Relaxed structures from a DFT study of cyclo[CH2CHCHCHCHCH] adsorbed on Co(0001)

They can include metastable forms and reference structures, such as a clean host or a free molecule. Learned potentials proposed many of the starting structures, and made any amorphous part.

A slab (C6Co64H7, net moment 102.3 μB), relaxed in rev-vdW-DF2 with the first 32 atoms held:
77
Lattice="9.913 0 0 -4.9565 8.5849 0 0 0 22.5" pbc="T T F"
Co 0 1.431 6
Co 2.478 1.431 6
Co 4.957 1.431 6
Co 7.435 1.431 6
Co -1.239 3.577 6
Co 1.239 3.577 6
Co 3.717 3.577 6
Co 6.196 3.577 6
Co -2.478 5.723 6
Co 0 5.723 6
Co 2.478 5.723 6
Co 4.957 5.723 6
Co -3.717 7.87 6
Co -1.239 7.87 6
Co 1.239 7.87 6
Co 3.717 7.87 6
Co 1.239 0.715 8.001
Co 3.717 0.715 8.001
Co 6.196 0.715 8.001
Co 8.674 0.715 8.001
Co 0 2.862 8.001
Co 2.478 2.862 8.001
Co 4.957 2.862 8.001
Co 7.435 2.862 8.001
Co -1.239 5.008 8.001
Co 1.239 5.008 8.001
Co 3.717 5.008 8.001
Co 6.196 5.008 8.001
Co -2.478 7.154 8.001
Co 0 7.154 8.001
Co 2.478 7.154 8.001
Co 4.957 7.154 8.001
Co 0.004 1.428 10.036
Co 2.485 1.426 10.046
Co 4.965 1.421 10.037
Co 7.424 1.418 10.046
Co -1.235 3.571 10.034
Co 1.243 3.577 10.044
Co 3.72 3.572 10.026
Co 6.203 3.577 10.025
Co -2.469 5.723 10.024
Co 0.012 5.73 10.042
Co 2.48 5.726 10.035
Co 4.966 5.721 10.024
Co -3.715 7.87 10.035
Co -1.223 7.869 10.043
Co 3.706 7.858 10.045
Co 1.25 7.87 10.066
Co 4.957 2.894 11.949
Co 3.751 4.986 11.947
Co 1.24 0.715 11.981
Co 3.715 0.727 11.995
Co 8.681 0.714 11.958
Co 0 2.859 11.979
Co 2.483 2.861 11.976
Co 7.442 2.871 11.966
Co -1.249 4.996 11.956
Co 1.252 4.995 11.994
Co 6.207 5.01 11.966
Co -2.493 7.146 11.957
Co -0.012 7.146 12.019
Co 4.971 7.15 11.966
Co 6.196 0.766 12.063
Co 2.525 7.12 12.062
C 5.104 0.074 13.915
C 1.401 6.512 13.917
C 0.13 7.21 14.002
H 4.153 0.598 14.133
C 6.335 0.809 14.08
H 1.389 5.426 14.136
C 2.644 7.224 14.08
H 6.227 1.836 14.447
H 3.49 6.626 14.438
H 8.459 0.593 14.471
H -0.73 6.708 14.457
C 7.515 0.043 14.643
H 2.445 8.562 15.751

A slab (C6Co64H7, net moment 102.4 μB), relaxed in rev-vdW-DF2 with the first 32 atoms held:
77
Lattice="9.913 0 0 -4.9565 8.5849 0 0 0 22.5" pbc="T T F"
Co 0 1.431 6
Co 2.478 1.431 6
Co 4.957 1.431 6
Co 7.435 1.431 6
Co -1.239 3.577 6
Co 1.239 3.577 6
Co 3.717 3.577 6
Co 6.196 3.577 6
Co -2.478 5.723 6
Co 0 5.723 6
Co 2.478 5.723 6
Co 4.957 5.723 6
Co -3.717 7.87 6
Co -1.239 7.87 6
Co 1.239 7.87 6
Co 3.717 7.87 6
Co 1.239 0.715 8.001
Co 3.717 0.715 8.001
Co 6.196 0.715 8.001
Co 8.674 0.715 8.001
Co 0 2.862 8.001
Co 2.478 2.862 8.001
Co 4.957 2.862 8.001
Co 7.435 2.862 8.001
Co -1.239 5.008 8.001
Co 1.239 5.008 8.001
Co 3.717 5.008 8.001
Co 6.196 5.008 8.001
Co -2.478 7.154 8.001
Co 0 7.154 8.001
Co 2.478 7.154 8.001
Co 4.957 7.154 8.001
Co 0.002 1.431 10.032
Co 2.484 1.429 10.033
Co 4.963 1.428 10.037
Co 7.436 1.428 10.036
Co -1.238 3.581 10.039
Co 1.244 3.587 10.038
Co 3.726 3.58 10.039
Co 6.201 3.573 10.034
Co -2.472 5.719 10.034
Co 0.014 5.723 10.041
Co 2.474 5.721 10.038
Co 4.961 5.718 10.034
Co -3.713 7.875 10.019
Co -1.218 7.862 10.041
Co 3.706 7.862 10.037
Co 1.243 7.841 10.081
Co -2.51 7.169 11.947
Co 4.994 7.169 11.947
Co 1.242 0.725 11.976
Co 3.708 0.724 11.966
Co 6.197 0.719 11.967
Co 8.687 0.724 11.964
Co 2.483 2.849 11.96
Co 0.001 2.852 11.961
Co 4.964 2.864 11.976
Co 7.436 2.863 11.975
Co -1.257 5.012 11.992
Co 1.242 4.999 12.021
Co 3.74 5.007 11.992
Co 6.199 5.002 11.971
Co -0.058 7.172 12.067
Co 2.544 7.17 12.06
C -0.012 5.994 13.94
C 2.476 5.951 13.921
C 1.22 5.226 14.008
H 3.396 5.378 14.143
C 0.004 7.428 14.077
C 2.515 7.385 14.07
H -0.949 5.454 14.168
H 6.248 0.561 14.405
H 3.464 7.799 14.43
H -0.928 7.882 14.434
H 1.205 4.236 14.473
C 1.272 8.057 14.614
H 1.273 7.97 15.726

A slab (C6Co64H7, net moment 102.7 μB), relaxed in rev-vdW-DF2 with the first 32 atoms held:
77
Lattice="9.913 0 0 -4.9565 8.5849 0 0 0 22.5" pbc="T T F"
Co 0 1.431 6
Co 2.478 1.431 6
Co 4.957 1.431 6
Co 7.435 1.431 6
Co -1.239 3.577 6
Co 1.239 3.577 6
Co 3.717 3.577 6
Co 6.196 3.577 6
Co -2.478 5.723 6
Co 0 5.723 6
Co 2.478 5.723 6
Co 4.957 5.723 6
Co -3.717 7.87 6
Co -1.239 7.87 6
Co 1.239 7.87 6
Co 3.717 7.87 6
Co 1.239 0.715 8.001
Co 3.717 0.715 8.001
Co 6.196 0.715 8.001
Co 8.674 0.715 8.001
Co 0 2.862 8.001
Co 2.478 2.862 8.001
Co 4.957 2.862 8.001
Co 7.435 2.862 8.001
Co -1.239 5.008 8.001
Co 1.239 5.008 8.001
Co 3.717 5.008 8.001
Co 6.196 5.008 8.001
Co -2.478 7.154 8.001
Co 0 7.154 8.001
Co 2.478 7.154 8.001
Co 4.957 7.154 8.001
Co 0.006 1.427 10.037
Co 2.487 1.423 10.041
Co 4.969 1.434 10.04
Co -1.246 3.562 10.039
Co 1.245 3.573 10.034
Co 3.734 3.568 10.04
Co 6.197 3.565 10.043
Co -2.477 5.72 10.034
Co 0.011 5.718 10.018
Co 2.486 5.72 10.034
Co 4.968 5.72 10.042
Co -3.713 7.867 10.035
Co -1.235 7.87 10.034
Co 1.249 7.883 10.04
Co 3.725 7.867 10.037
Co 7.419 1.44 10.082
Co -1.205 5.028 11.945
Co 0.001 7.118 11.946
Co 1.246 0.708 11.978
Co 3.713 0.696 11.993
Co 8.684 0.71 11.967
Co 0.019 2.865 11.967
Co 2.472 2.865 11.962
Co 4.953 2.861 12.021
Co 1.252 5.002 11.977
Co 3.713 5.011 11.963
Co 6.213 5.021 11.995
Co 2.486 7.137 11.967
Co -2.477 7.154 11.97
Co 4.967 7.152 11.978
Co 6.187 0.651 12.067
Co 7.488 2.904 12.068
C 5.172 1.317 13.939
C 6.429 3.462 13.938
C 5.156 2.766 14.011
C 6.403 0.582 14.08
C 7.671 2.749 14.081
H 4.222 0.796 14.161
H 6.417 4.546 14.157
H 8.537 0.787 14.419
H -1.39 3.341 14.435
H 1.345 8.136 14.437
H 4.299 3.269 14.468
C 7.598 1.337 14.625
H 7.52 1.382 15.736
